Relaxed structures from a DFT study of an O vacancy holding one H in amorphous Ga-Zn oxide (Ga:Zn = 1:2)

They can include metastable forms and reference structures, such as a clean host or a free molecule. Learned potentials proposed many of the starting structures, and made any amorphous part.

A periodic cell (Ga24HO83Zn48, charge +1), relaxed in r2SCAN:
156
Lattice="12.5407 0 0 0 12.5407 0 0 0 12.5407" pbc="T T T"
O 11.784 0.829 0.058
Zn 2.053 11.042 0.128
O 6.951 11.559 0.061
Ga 7.256 7.776 0.189
O 6.792 3.086 0.463
Zn 1.067 3.925 0.512
O 0.229 10.354 0.497
O 8.867 1.254 0.632
Ga 5.569 10.485 0.573
O 9.653 6.404 0.893
Ga 11.649 11.768 0.935
O 4.499 1.471 0.955
Ga 10.196 4.649 0.994
O 1.913 5.643 1.022
O 10.025 10.93 1.061
Zn 2.642 1.057 1.185
Zn 7.077 4.834 1.253
Zn 8.373 11.94 1.289
Ga 3.176 6.949 1.404
O 11.933 4.443 1.593
O 12.299 7.38 1.579
Zn 12.071 1.88 1.752
O 1.442 2.475 1.877
Zn 11.941 9.208 1.904
O 7.435 7.993 2.041
O 2.447 11.871 2.143
O 8.901 3.94 2.195
Ga 8.887 2.067 2.268
H 2.528 8.207 2.27
O 5.209 9.967 2.302
O 4.718 6.735 2.385
Zn 5.465 2.083 2.486
Ga 0.263 5.89 2.518
O 12.242 12.376 2.611
O 4.181 3.618 2.744
Zn 9.247 7.315 2.651
Ga 5.801 8.286 2.886
O 10.551 1.768 2.991
O 7.286 1.709 3.112
O 6.658 4.953 3.139
Zn 4.085 11.309 3.119
Ga 2.387 3.397 3.207
O 7.992 11.406 3.212
O 10.252 8.921 3.268
O 0.531 9.722 3.436
O 1.578 4.997 3.536
Ga 4.883 5.166 3.458
Ga 1.197 11.484 3.496
O 5.102 0.293 3.833
Zn 2.254 8.89 3.873
Ga 8.238 4.574 3.96
Ga 6.957 0.133 4.05
O 9.273 6.033 4.111
Ga 9.149 10.194 4.106
Ga 11.216 0.452 4.173
O 12.28 6.635 4.291
Zn 11.81 8.509 4.447
O 2.821 10.676 4.493
O 5.422 8.36 4.657
O 2.545 2.468 4.796
O 10.358 11.418 4.85
O 0.421 12.386 5.011
O 4.127 5.436 5.062
Zn 4.152 1.237 5.245
Zn 1.399 5.937 5.221
Zn 10.751 5.919 5.335
O 8.214 3.456 5.415
O 2.249 7.762 5.441
O 8.29 9.42 5.516
Zn 4.247 7.254 5.664
O 7.375 0.579 5.793
Zn 1.321 1.336 5.827
O 10.681 1.318 5.759
O 5.145 2.751 5.896
Zn 3.512 3.863 6.013
O 11.513 4.292 6.04
Zn 6.397 9.347 6.014
Ga 6.897 2.39 6.204
Zn 10.04 3.038 6.215
O 12.298 9.175 6.213
Zn 11.949 11.079 6.172
Zn 9.367 0.056 6.26
Zn 3.429 11.071 6.301
O 2.996 0.446 6.633
O 1.857 4.813 6.802
O 5.377 10.863 6.811
Ga 1.479 8.653 6.905
O 10.11 6.779 6.996
Zn 8.705 8.174 7.03
Ga 0.227 3.935 7.325
O 0.663 2.168 7.414
O 4.051 7.153 7.554
O 6.855 8.174 7.562
O 2.326 10.085 7.594
Zn 6.911 11.806 7.614
Zn 11.399 8.098 7.655
O 8.752 11.878 7.848
O 11.505 11.62 7.924
O 6.838 2.058 8.06
O 9.476 3.388 8.064
Zn 2.697 6.035 8.135
O 0.69 7.427 8.051
Zn 10.021 5.251 8.32
Ga 2.705 0.903 8.428
Zn 12.077 0.857 8.364
O 9.93 9.104 8.512
Ga 5.517 7.499 8.604
Zn 4.821 10.618 8.715
Ga 10.017 10.965 8.804
O 3.423 2.537 8.899
O 11.936 4.621 8.891
Zn 5.281 2.237 9.14
Ga 8.268 2.596 9.128
O 1.214 0.218 9.278
Zn 1.918 10.923 9.341
O 3.711 12.062 9.28
Zn 0.326 6.169 9.512
O 6.59 11.228 9.562
O 4.95 8.952 9.663
O 5.865 6.15 9.753
O 2.243 5.474 9.862
O 9.326 6.148 9.857
O 11.464 1.659 10.005
Zn 9.647 7.963 10.119
Zn 2.644 3.622 10.354
O 7.515 3.661 10.433
Zn 7.608 5.583 10.403
O 8.498 1.324 10.526
Zn 11.519 3.501 10.53
Zn 6.711 9.572 10.537
O 9.961 11.374 10.579
Zn 7.044 0.016 10.881
O 5.449 1.318 10.862
O 1.922 9.735 10.86
Zn 0.654 1.191 11.06
Zn 3.956 0.019 11.168
Zn 10.291 0.644 11.164
O 0.912 3.247 11.297
O 0.205 6.912 11.254
Zn 0.25 9.011 11.299
Zn 3.791 8.992 11.257
Zn 4.939 5.801 11.404
O 8.242 8.688 11.398
O 10.93 8.709 11.427
O 4.186 4.001 11.572
Zn 1.951 6.262 11.633
Ga 8.314 2.681 11.906
Zn 9.629 10.054 11.931
O 2.179 0.382 11.961
O 10.008 3.633 11.996
O 3.602 7.202 12.138
Ga 5.178 2.606 12.208
O 4.01 10.849 12.206
O 6.803 6.033 12.341
O 5.809 8.854 12.281
Zn 11.224 7.092 12.503

A periodic cell (Ga24HO83Zn48, charge +1), relaxed in HSE06:
156
Lattice="12.5407 0 0 0 12.5407 0 0 0 12.5407" pbc="T T T"
O 11.786 0.81 0.057
Zn 2.048 11.045 0.12
O 6.94 11.559 0.067
Ga 7.248 7.786 0.188
O 6.801 3.092 0.456
Zn 1.063 3.924 0.53
O 0.224 10.354 0.499
O 8.859 1.259 0.642
Ga 5.563 10.484 0.575
O 9.67 6.396 0.911
Ga 11.637 11.758 0.937
O 4.501 1.489 0.96
Ga 10.196 4.642 1.01
O 1.931 5.635 1.011
O 10.013 10.937 1.046
Zn 2.648 1.056 1.185
Zn 7.081 4.835 1.246
Zn 8.364 11.941 1.292
Ga 3.174 6.95 1.395
O 11.933 4.457 1.599
O 12.324 7.377 1.579
Zn 12.08 1.841 1.758
O 1.442 2.472 1.887
Zn 11.974 9.2 1.907
O 7.42 7.995 2.037
O 8.904 3.938 2.21
H 2.525 8.215 2.246
O 2.442 11.876 2.15
Ga 8.889 2.07 2.272
O 5.204 9.972 2.302
O 4.706 6.742 2.386
Zn 5.463 2.084 2.496
Ga 0.255 5.889 2.526
O 12.231 12.36 2.611
Zn 9.235 7.32 2.657
O 4.175 3.62 2.756
Ga 5.79 8.291 2.883
O 10.552 1.753 2.984
O 7.29 1.709 3.111
O 6.65 4.954 3.13
Zn 4.083 11.319 3.123
Ga 2.383 3.401 3.209
O 7.993 11.416 3.226
O 10.25 8.926 3.27
Ga 4.88 5.171 3.447
O 0.542 9.721 3.441
O 1.576 5.001 3.529
Ga 1.195 11.484 3.494
O 5.106 0.3 3.841
Zn 2.267 8.898 3.883
Ga 8.221 4.577 3.962
Ga 6.959 0.145 4.056
O 9.251 6.033 4.114
Ga 9.149 10.195 4.106
Ga 11.209 0.447 4.175
O 12.269 6.631 4.288
Zn 11.812 8.511 4.442
O 2.822 10.685 4.494
O 5.409 8.359 4.65
O 2.544 2.473 4.794
O 10.358 11.415 4.848
O 0.419 12.394 4.999
O 4.132 5.434 5.051
Zn 1.393 5.94 5.214
Zn 4.154 1.248 5.254
Zn 10.736 5.911 5.327
O 8.2 3.464 5.416
O 2.246 7.763 5.445
O 8.288 9.417 5.506
O 10.659 1.314 5.745
Zn 4.248 7.243 5.668
O 7.368 0.592 5.796
Zn 1.326 1.338 5.831
O 5.146 2.754 5.912
Zn 3.512 3.869 5.997
O 11.501 4.293 6.045
Zn 6.397 9.332 6.006
Zn 9.353 0.049 6.248
Ga 6.895 2.4 6.215
Zn 10.034 3.035 6.214
O 12.302 9.179 6.207
Zn 11.948 11.086 6.167
Zn 3.429 11.07 6.305
O 2.999 0.448 6.639
O 1.845 4.816 6.798
O 5.382 10.854 6.814
Ga 1.472 8.652 6.903
O 10.11 6.782 6.986
Zn 8.701 8.17 7.023
Ga 0.217 3.939 7.322
O 0.644 2.175 7.399
O 6.85 8.152 7.549
O 4.058 7.137 7.556
Zn 11.396 8.102 7.637
O 2.324 10.078 7.589
Zn 6.914 11.799 7.625
O 8.756 11.851 7.832
O 11.508 11.623 7.919
O 6.839 2.079 8.068
O 9.471 3.388 8.065
Zn 2.693 6.029 8.129
O 0.686 7.439 8.055
Zn 10.021 5.253 8.315
Ga 2.723 0.892 8.434
Zn 12.09 0.858 8.372
O 9.935 9.102 8.509
Ga 5.521 7.488 8.6
Zn 4.832 10.608 8.715
Ga 10.024 10.959 8.792
O 3.427 2.522 8.912
O 11.94 4.625 8.891
Ga 8.271 2.602 9.133
Zn 5.289 2.262 9.161
O 1.228 0.225 9.278
Zn 1.918 10.921 9.333
O 3.711 12.046 9.28
Zn 0.339 6.17 9.511
O 6.588 11.233 9.567
O 5.868 6.142 9.744
O 4.959 8.94 9.661
O 9.317 6.158 9.84
O 2.248 5.473 9.859
O 11.471 1.658 10.01
Zn 9.637 7.97 10.12
Zn 2.651 3.624 10.36
O 7.526 3.658 10.439
Zn 7.61 5.579 10.4
O 8.501 1.329 10.53
Zn 11.538 3.496 10.532
Zn 6.704 9.576 10.543
O 9.97 11.368 10.563
Zn 7.042 0.022 10.889
O 5.448 1.319 10.87
O 1.916 9.743 10.86
Zn 10.295 0.636 11.149
Zn 0.658 1.193 11.066
Zn 3.956 0.012 11.165
O 0.92 3.249 11.31
O 0.214 6.914 11.253
Zn 0.252 8.998 11.306
Zn 3.789 8.996 11.251
Zn 4.947 5.803 11.399
O 8.235 8.692 11.402
O 10.929 8.695 11.431
O 4.206 3.996 11.562
Zn 1.957 6.261 11.63
Ga 8.325 2.682 11.911
Zn 9.64 10.052 11.918
O 2.185 0.383 11.964
O 10.009 3.636 12.011
O 3.604 7.206 12.136
Ga 5.189 2.606 12.213
O 4.01 10.845 12.208
O 6.807 6.045 12.342
O 5.809 8.863 12.284
Zn 11.234 7.089 12.513

A periodic cell (Ga24HO83Zn48, net moment 1 μB), relaxed in r2SCAN:
156
Lattice="12.5407 0 0 0 12.5407 0 0 0 12.5407" pbc="T T T"
O 2.805 7.908 0.049
O 7.04 11.411 0.034
O 11.881 0.444 0.067
Zn 11.258 7.373 0.191
Ga 7.238 7.708 0.24
O 6.84 3.009 0.471
Zn 1.014 3.886 0.529
O 0.493 10.183 0.535
Ga 5.58 10.418 0.536
O 8.936 1.216 0.618
O 2.358 5.273 0.671
Ga 3.768 6.48 0.772
O 4.55 1.432 1.016
Ga 10.204 4.713 1.008
O 9.745 6.493 1.034
O 9.971 10.855 1.113
Ga 11.706 11.371 1.064
Zn 2.678 1.064 1.181
Zn 7.112 4.732 1.312
Zn 8.366 11.915 1.356
O 11.945 4.528 1.584
O 0.069 7.345 1.597
Zn 1.346 8.757 1.646
Zn 12.131 1.539 1.7
O 1.388 2.408 1.877
O 7.341 7.953 2.081
O 8.917 3.94 2.212
O 2.438 11.928 2.177
Ga 8.949 2.056 2.252
O 5.246 10.034 2.306
O 4.671 6.723 2.365
H 2.832 8.456 2.518
Zn 5.465 2.124 2.561
O 4.117 3.599 2.74
Ga 0.128 5.881 2.658
O 12.204 12.222 2.663
Zn 9.13 7.348 2.757
O 10.613 1.714 2.949
Ga 5.678 8.301 2.859
O 7.338 1.73 3.103
Zn 4.095 11.377 3.091
Ga 2.317 3.387 3.184
O 6.576 4.828 3.16
O 7.957 11.442 3.288
Ga 4.801 5.16 3.449
O 0.668 9.689 3.42
O 1.551 5.021 3.477
O 9.993 8.854 3.575
Ga 1.22 11.463 3.552
O 5.102 0.373 3.834
Ga 8.169 4.523 4
Zn 2.47 8.95 4.009
Ga 6.952 0.204 4.097
Ga 11.187 0.42 4.205
O 9.155 6.002 4.162
Zn 11.801 8.634 4.18
O 12.206 6.673 4.327
Ga 9.038 10.229 4.276
O 2.879 10.797 4.539
O 5.323 8.327 4.647
O 2.459 2.498 4.797
O 4.005 5.437 5.031
O 10.293 11.45 4.952
O 0.375 12.379 5.052
Zn 4.085 1.284 5.218
Zn 1.421 5.982 5.18
Zn 10.649 6.042 5.36
O 8.141 3.456 5.48
O 2.241 7.773 5.528
O 10.615 1.372 5.728
Zn 4.216 7.205 5.733
O 5.083 2.809 5.834
O 8.141 9.683 5.781
O 7.302 0.63 5.858
Zn 1.258 1.352 5.851
Zn 6.257 9.286 6.027
Zn 3.44 3.875 6.053
O 11.388 4.405 6.094
O 12.214 9.18 6.15
Zn 9.984 3.078 6.23
Zn 11.879 11.082 6.239
Zn 9.301 0.149 6.301
Ga 6.797 2.434 6.293
Zn 3.412 11.141 6.354
O 2.962 0.513 6.631
O 1.783 4.848 6.795
Ga 1.356 8.685 6.886
O 5.32 10.826 6.853
O 9.99 6.846 7.028
Zn 8.612 8.269 7.137
Ga 0.153 3.986 7.304
O 0.506 2.213 7.366
O 2.234 10.118 7.53
O 4.058 6.96 7.605
O 6.747 8.137 7.585
Zn 11.313 8.152 7.603
Zn 6.939 11.619 7.567
O 8.707 12.041 7.936
O 11.47 11.638 8.015
O 6.718 2.288 8.141
O 9.491 3.389 8.108
O 0.608 7.457 8.07
Zn 2.535 6.069 8.185
Zn 10.028 5.266 8.295
Zn 12.028 0.913 8.411
Ga 2.766 0.969 8.43
O 9.879 9.163 8.561
Ga 5.464 7.425 8.662
O 3.378 2.636 8.844
Zn 4.802 10.57 8.764
O 11.93 4.621 8.918
Ga 9.934 11.026 8.857
Ga 8.242 2.61 9.141
O 1.224 0.336 9.236
Zn 1.815 11.023 9.2
O 3.695 12.055 9.214
Zn 5.246 2.562 9.394
Zn 0.222 6.208 9.559
O 6.611 11.044 9.551
O 4.827 8.876 9.703
O 6.02 6.162 9.821
O 9.486 6.186 9.886
O 2.195 5.565 9.968
O 11.421 1.603 10.114
Zn 9.737 8.005 10.195
Zn 2.569 3.673 10.356
Zn 7.798 5.613 10.442
O 8.515 1.343 10.524
Zn 11.509 3.475 10.532
O 7.569 3.706 10.476
Zn 6.629 9.411 10.563
O 9.672 11.398 10.624
O 1.829 9.888 10.708
O 5.582 1.162 10.835
Zn 7.216 12.404 10.793
Zn 0.656 1.148 11.075
O 4.475 3.679 11.144
Zn 4.033 12.528 11.078
Zn 3.613 9.035 11.229
Zn 0.225 9.082 11.243
Zn 10.291 0.565 11.322
O 0.882 3.198 11.296
O 0.048 7.014 11.252
Zn 5.187 5.466 11.377
O 8.192 8.594 11.425
O 10.897 8.869 11.512
Zn 1.76 6.403 11.733
O 2.289 0.461 11.909
Ga 8.365 2.669 11.904
O 10.027 3.656 12.039
Zn 9.44 10.068 11.994
O 4.056 10.857 12.142
Ga 5.295 2.39 12.208
O 5.726 8.707 12.343
O 6.982 5.927 12.385
Zn 2.088 11.137 12.511

A periodic cell (Ga24HO83Zn48, net moment 1 μB), relaxed in HSE06:
156
Lattice="12.5407 0 0 0 12.5407 0 0 0 12.5407" pbc="T T T"
O 2.811 7.904 0.034
O 7.022 11.421 0.047
O 11.881 0.45 0.073
Zn 11.266 7.352 0.194
Ga 7.227 7.719 0.237
O 6.843 3.015 0.464
Zn 1.024 3.888 0.541
O 0.486 10.193 0.536
Ga 5.571 10.421 0.543
O 8.927 1.221 0.631
O 2.369 5.272 0.659
Ga 3.748 6.496 0.799
O 4.541 1.458 1.011
Ga 10.207 4.701 1.024
O 9.757 6.476 1.047
O 9.974 10.866 1.098
Ga 11.704 11.383 1.064
Zn 2.676 1.055 1.182
Zn 7.118 4.735 1.304
Zn 8.365 11.912 1.356
O 11.946 4.526 1.593
O 0.074 7.337 1.603
Zn 12.132 1.536 1.712
Zn 1.321 8.771 1.66
O 1.392 2.411 1.884
O 7.328 7.956 2.076
O 8.918 3.937 2.224
O 2.437 11.942 2.198
Ga 8.947 2.058 2.259
O 5.237 10.034 2.308
O 4.666 6.73 2.375
H 2.835 8.466 2.51
Zn 5.461 2.117 2.56
Ga 0.129 5.876 2.66
O 12.198 12.219 2.665
O 4.117 3.602 2.756
Zn 9.119 7.348 2.756
Ga 5.675 8.307 2.865
O 10.608 1.705 2.951
O 7.337 1.731 3.104
Zn 4.091 11.381 3.103
Ga 2.318 3.388 3.188
O 6.575 4.838 3.152
O 7.957 11.452 3.297
Ga 4.805 5.162 3.445
O 0.669 9.694 3.427
O 1.552 5.02 3.475
O 9.994 8.861 3.554
Ga 1.217 11.467 3.553
O 5.106 0.377 3.842
Ga 8.155 4.527 4.001
Zn 2.467 8.958 4.02
Ga 6.952 0.213 4.101
Ga 11.182 0.419 4.207
O 9.14 6.001 4.162
Zn 11.797 8.629 4.171
O 12.198 6.665 4.322
Ga 9.04 10.228 4.265
O 2.874 10.801 4.546
O 5.319 8.335 4.649
O 2.462 2.501 4.798
O 10.293 11.445 4.943
O 4.023 5.435 5.028
O 0.372 12.388 5.042
Zn 4.09 1.292 5.23
Zn 1.408 5.983 5.177
Zn 10.639 6.024 5.352
O 8.13 3.462 5.478
O 2.239 7.768 5.531
O 10.595 1.363 5.721
Zn 4.218 7.198 5.732
O 8.148 9.659 5.755
O 7.299 0.641 5.858
Zn 1.264 1.352 5.851
O 5.085 2.807 5.86
Zn 3.441 3.88 6.036
Zn 6.266 9.29 6.025
O 11.382 4.397 6.099
O 12.218 9.181 6.144
Zn 9.977 3.071 6.232
Zn 11.878 11.083 6.228
Zn 9.287 0.131 6.287
Ga 6.799 2.442 6.304
Zn 3.409 11.139 6.36
O 2.963 0.512 6.636
O 1.772 4.848 6.79
Ga 1.351 8.682 6.882
O 5.324 10.826 6.861
O 9.995 6.843 7.017
Zn 8.613 8.258 7.123
Ga 0.148 3.983 7.303
O 0.496 2.213 7.357
O 2.23 10.108 7.528
O 4.068 6.956 7.605
O 6.75 8.135 7.578
Zn 11.312 8.15 7.586
Zn 6.929 11.637 7.598
O 8.714 12.011 7.923
O 11.475 11.636 8.004
O 6.724 2.288 8.149
O 9.477 3.387 8.107
O 0.608 7.463 8.071
Zn 2.536 6.072 8.168
Zn 10.029 5.263 8.29
Zn 12.034 0.909 8.416
Ga 2.767 0.958 8.434
O 9.886 9.158 8.553
Ga 5.474 7.421 8.654
Zn 4.803 10.562 8.765
Ga 9.946 11.017 8.844
O 3.375 2.615 8.858
O 11.933 4.62 8.915
O 1.227 0.334 9.239
Ga 8.242 2.611 9.151
Zn 1.812 11.017 9.194
O 3.689 12.044 9.215
Zn 5.244 2.564 9.396
Zn 0.233 6.205 9.555
O 6.599 11.063 9.564
O 4.839 8.866 9.7
O 6.036 6.159 9.802
O 2.198 5.562 9.949
O 9.486 6.191 9.873
O 11.424 1.606 10.114
Zn 9.724 8.01 10.191
Zn 2.574 3.676 10.355
Zn 7.807 5.609 10.444
O 8.513 1.342 10.532
Zn 11.522 3.474 10.536
O 7.586 3.703 10.486
Zn 6.627 9.423 10.567
O 9.715 11.387 10.61
O 1.823 9.891 10.71
O 5.569 1.171 10.843
Zn 7.189 12.422 10.817
Zn 0.655 1.156 11.079
O 4.483 3.685 11.142
Zn 4.027 12.527 11.077
Zn 3.623 9.043 11.229
Zn 10.297 0.56 11.309
O 0.888 3.202 11.304
O 0.063 7.003 11.254
Zn 0.231 9.06 11.256
Zn 5.205 5.468 11.359
O 8.187 8.604 11.429
O 10.899 8.841 11.513
Zn 1.785 6.402 11.712
O 2.285 0.459 11.911
Ga 8.374 2.667 11.911
Zn 9.468 10.063 11.981
O 10.028 3.654 12.054
O 4.055 10.858 12.144
Ga 5.297 2.404 12.208
O 5.726 8.723 12.341
O 6.984 5.941 12.385
Zn 2.074 11.132 12.472

A periodic cell (Ga24HO83Zn48, charge -1), relaxed in r2SCAN:
156
Lattice="12.5407 0 0 0 12.5407 0 0 0 12.5407" pbc="T T T"
O 7.05 11.43 0.047
O 11.894 0.468 0.066
O 2.75 7.965 0.121
Zn 11.259 7.414 0.231
Ga 7.242 7.705 0.243
O 6.856 3.006 0.461
Zn 1.028 3.89 0.5
O 0.499 10.21 0.518
O 8.955 1.221 0.616
Ga 5.596 10.427 0.551
Ga 3.765 6.408 0.731
O 2.045 5.476 0.947
O 4.559 1.459 0.996
Ga 10.219 4.733 1.019
O 9.747 6.509 1.04
O 9.99 10.871 1.101
Ga 11.724 11.393 1.06
Zn 2.694 1.063 1.173
Zn 7.091 4.752 1.273
Zn 8.385 11.923 1.362
O 11.96 4.54 1.562
Zn 1.419 8.754 1.586
Zn 12.138 1.566 1.701
O 12.53 7.476 1.697
O 1.402 2.41 1.865
O 7.311 7.94 2.09
Ga 8.957 2.07 2.245
O 8.925 3.948 2.21
O 2.453 11.951 2.193
O 5.254 10.03 2.316
O 4.606 6.734 2.405
Zn 5.477 2.142 2.544
Ga 0.333 5.886 2.518
H 2.866 8.483 2.553
O 4.109 3.598 2.74
O 12.214 12.243 2.661
Zn 9.108 7.342 2.754
O 10.617 1.721 2.948
Ga 5.636 8.277 2.866
O 7.344 1.723 3.089
O 6.559 4.801 3.124
Zn 4.098 11.361 3.099
Ga 2.32 3.362 3.2
O 7.969 11.437 3.29
Ga 4.787 5.171 3.443
O 0.677 9.716 3.405
O 1.547 4.961 3.577
O 9.982 8.848 3.564
Ga 1.229 11.475 3.554
O 5.111 0.366 3.825
Ga 8.149 4.525 3.979
Zn 11.826 8.573 4.038
Zn 2.442 8.947 4.02
Ga 6.957 0.201 4.088
Ga 11.19 0.421 4.201
O 9.116 6.012 4.174
O 12.227 6.645 4.269
Ga 9.04 10.217 4.287
O 2.881 10.798 4.55
O 5.315 8.326 4.667
O 2.471 2.466 4.809
O 10.293 11.448 4.948
O 4.087 5.405 5.078
O 0.372 12.38 5.055
Zn 4.09 1.26 5.217
Zn 1.325 5.975 5.223
Zn 10.67 6.047 5.3
O 8.134 3.452 5.462
O 2.225 7.752 5.53
O 10.606 1.376 5.715
Zn 4.19 7.192 5.734
O 5.082 2.779 5.844
O 8.141 9.671 5.795
O 7.311 0.621 5.851
Zn 1.263 1.34 5.867
Zn 6.258 9.258 6.045
Zn 3.439 3.865 6.062
O 11.382 4.424 6.114
O 12.216 9.154 6.124
Zn 9.982 3.088 6.206
Zn 11.882 11.047 6.215
Zn 9.306 0.146 6.3
Ga 6.8 2.425 6.289
Zn 3.42 11.119 6.361
O 2.966 0.489 6.633
O 1.775 4.847 6.823
Ga 1.345 8.674 6.883
O 5.326 10.809 6.87
O 9.99 6.835 6.989
Zn 8.605 8.238 7.147
Ga 0.143 3.987 7.323
O 0.484 2.213 7.361
O 2.229 10.104 7.529
O 4.022 7.001 7.619
O 6.742 8.119 7.617
Zn 11.306 8.139 7.568
Zn 6.947 11.602 7.572
O 8.716 12.033 7.935
O 11.477 11.63 7.991
O 6.729 2.279 8.137
O 9.5 3.37 8.09
O 0.604 7.445 8.081
Zn 2.511 6.092 8.208
Zn 10.015 5.261 8.267
Zn 12.034 0.898 8.407
Ga 2.791 0.957 8.429
O 9.885 9.149 8.554
Ga 5.444 7.4 8.686
O 3.386 2.638 8.792
Zn 4.808 10.549 8.78
Ga 9.949 11.01 8.845
O 11.917 4.627 8.936
Ga 8.26 2.589 9.131
O 1.237 0.33 9.226
Zn 1.827 11.013 9.199
O 3.706 12.042 9.219
Zn 5.265 2.617 9.395
Zn 0.205 6.213 9.593
O 6.623 11.039 9.554
O 4.826 8.863 9.729
O 5.934 6.091 9.823
O 9.404 6.194 9.821
O 2.174 5.572 10
O 11.44 1.605 10.109
Zn 9.73 7.985 10.201
Zn 2.597 3.671 10.319
Zn 7.729 5.599 10.438
O 8.539 1.329 10.523
Zn 11.513 3.475 10.545
O 7.593 3.682 10.461
Zn 6.636 9.409 10.57
O 9.718 11.393 10.612
O 1.842 9.879 10.705
O 5.604 1.153 10.822
Zn 7.214 12.41 10.798
Zn 0.673 1.149 11.068
O 4.498 3.651 11.074
Zn 4.059 12.53 11.08
Zn 0.234 9.08 11.249
Zn 10.307 0.565 11.317
O 0.916 3.191 11.28
O 0.045 7.011 11.291
Zn 3.633 9.005 11.284
Zn 5.035 5.568 11.44
O 8.204 8.61 11.433
O 10.9 8.866 11.495
Zn 1.78 6.433 11.764
O 2.305 0.46 11.899
Ga 8.385 2.674 11.896
O 10.044 3.665 12.044
Zn 9.456 10.073 11.987
Ga 5.313 2.405 12.178
O 4.071 10.865 12.152
O 5.744 8.731 12.339
O 7.067 5.939 12.356
Zn 2.098 11.133 12.476

A periodic cell (Ga24HO83Zn48, charge -1), relaxed in HSE06:
156
Lattice="12.5407 0 0 0 12.5407 0 0 0 12.5407" pbc="T T T"
O 11.895 0.458 0.068
O 2.755 7.958 0.111
O 7.028 11.443 0.061
Zn 11.271 7.392 0.235
Ga 7.237 7.722 0.24
O 6.856 3.013 0.454
Zn 1.038 3.891 0.522
O 0.499 10.205 0.523
O 8.945 1.226 0.628
Ga 5.584 10.432 0.557
Ga 3.787 6.414 0.718
O 2.117 5.436 0.895
O 4.55 1.485 0.99
Ga 10.217 4.72 1.034
O 9.77 6.493 1.064
O 9.99 10.877 1.088
Ga 11.725 11.386 1.06
Zn 2.692 1.054 1.174
Zn 7.089 4.757 1.263
Zn 8.382 11.917 1.361
O 11.956 4.534 1.581
Zn 1.427 8.738 1.585
Zn 12.14 1.547 1.709
O 0.016 7.444 1.693
O 1.401 2.407 1.875
O 7.303 7.953 2.084
O 8.925 3.942 2.224
O 2.451 11.965 2.216
Ga 8.954 2.07 2.252
O 5.247 10.035 2.317
O 4.61 6.741 2.401
Zn 5.471 2.138 2.542
H 2.892 8.501 2.55
Ga 0.266 5.879 2.571
O 12.204 12.229 2.662
O 4.106 3.6 2.757
Zn 9.096 7.344 2.758
O 10.613 1.707 2.946
Ga 5.632 8.284 2.867
O 7.343 1.726 3.091
O 6.555 4.81 3.115
Zn 4.093 11.367 3.114
Ga 2.316 3.371 3.197
O 7.968 11.449 3.299
Ga 4.785 5.179 3.429
O 0.682 9.711 3.406
O 9.982 8.857 3.549
O 1.534 4.967 3.564
Ga 1.224 11.472 3.551
O 5.113 0.374 3.834
Ga 8.132 4.526 3.979
Zn 11.821 8.585 4.049
Zn 2.443 8.955 4.027
Ga 6.956 0.213 4.092
Ga 11.183 0.417 4.201
O 9.098 6.009 4.175
O 12.206 6.643 4.285
Ga 9.04 10.218 4.276
O 2.875 10.802 4.558
O 5.316 8.331 4.665
O 2.47 2.478 4.805
O 10.293 11.444 4.94
O 0.369 12.388 5.041
O 4.084 5.41 5.06
Zn 4.091 1.276 5.224
Zn 1.335 5.978 5.216
Zn 10.645 6.03 5.308
O 8.121 3.46 5.462
O 2.225 7.752 5.534
O 10.584 1.368 5.705
Zn 4.197 7.188 5.731
O 8.147 9.653 5.769
O 7.305 0.634 5.851
Zn 1.266 1.344 5.862
O 5.083 2.783 5.869
Zn 3.439 3.874 6.039
Zn 6.265 9.266 6.04
O 11.373 4.414 6.117
O 12.222 9.16 6.122
Zn 9.973 3.078 6.21
Zn 11.883 11.055 6.205
Zn 9.291 0.128 6.284
Ga 6.8 2.434 6.3
Zn 3.417 11.122 6.367
O 2.964 0.494 6.637
O 1.766 4.847 6.818
Ga 1.343 8.673 6.881
O 5.328 10.81 6.877
O 9.992 6.835 6.989
Zn 8.607 8.237 7.136
O 0.474 2.213 7.349
Ga 0.138 3.985 7.32
O 2.228 10.097 7.528
O 4.04 6.987 7.615
O 6.746 8.121 7.608
Zn 11.307 8.14 7.558
Zn 6.934 11.62 7.606
O 8.72 12.005 7.921
O 11.479 11.633 7.98
O 6.731 2.283 8.145
O 9.484 3.369 8.091
O 0.602 7.456 8.08
Zn 2.524 6.085 8.195
Zn 10.017 5.257 8.272
Ga 2.787 0.948 8.432
Zn 12.039 0.9 8.413
O 9.893 9.148 8.548
Ga 5.459 7.396 8.675
O 3.376 2.62 8.81
Zn 4.804 10.54 8.78
Ga 9.96 11.005 8.832
O 11.923 4.626 8.933
Ga 8.257 2.591 9.142
O 1.238 0.33 9.23
Zn 1.821 11.011 9.191
O 3.698 12.033 9.218
Zn 5.253 2.614 9.393
Zn 0.226 6.209 9.584
O 6.606 11.059 9.568
O 4.837 8.852 9.724
O 5.963 6.089 9.799
O 9.416 6.2 9.818
O 2.18 5.571 9.984
O 11.44 1.609 10.111
Zn 9.719 7.994 10.198
Zn 2.597 3.674 10.328
Zn 7.749 5.597 10.447
O 8.533 1.327 10.531
O 7.614 3.681 10.474
Zn 11.527 3.475 10.551
Zn 6.63 9.422 10.573
O 9.759 11.384 10.597
O 1.834 9.882 10.701
O 5.587 1.163 10.83
Zn 7.185 12.428 10.822
Zn 0.671 1.156 11.073
O 4.503 3.657 11.07
Zn 4.049 12.528 11.078
Zn 10.313 0.559 11.306
O 0.915 3.195 11.294
O 0.055 7.001 11.286
Zn 3.637 9.008 11.281
Zn 0.24 9.058 11.261
Zn 5.055 5.575 11.41
O 8.198 8.627 11.434
O 10.903 8.84 11.503
Zn 1.785 6.421 11.764
O 2.299 0.456 11.902
Ga 8.392 2.67 11.905
Zn 9.482 10.071 11.972
O 10.046 3.66 12.061
Ga 5.312 2.42 12.177
O 4.067 10.864 12.151
O 5.746 8.748 12.34
O 7.099 5.959 12.359
Zn 2.082 11.126 12.437
